Relaxed crystal structures

Hf3Co8Cu (R3m), relaxed in r2SCAN:
{"group": "R3m", "cell": {"a": 4.816, "c": 23.523}, "sites": [["Hf", "3a", 0, 0, 0], ["Hf", "3a", 0, 0, 0.129], ["Hf", "3a", 0, 0, 0.5144], ["Co", "3a", 0, 0, 0.3171], ["Co", "3a", 0, 0, 0.8175], ["Co", "9b", 0.1666, 0.8334, 0.4], ["Co", "9b", 0.1652, 0.8348, 0.9016], ["Cu", "3a", 0, 0, 0.6343]]}
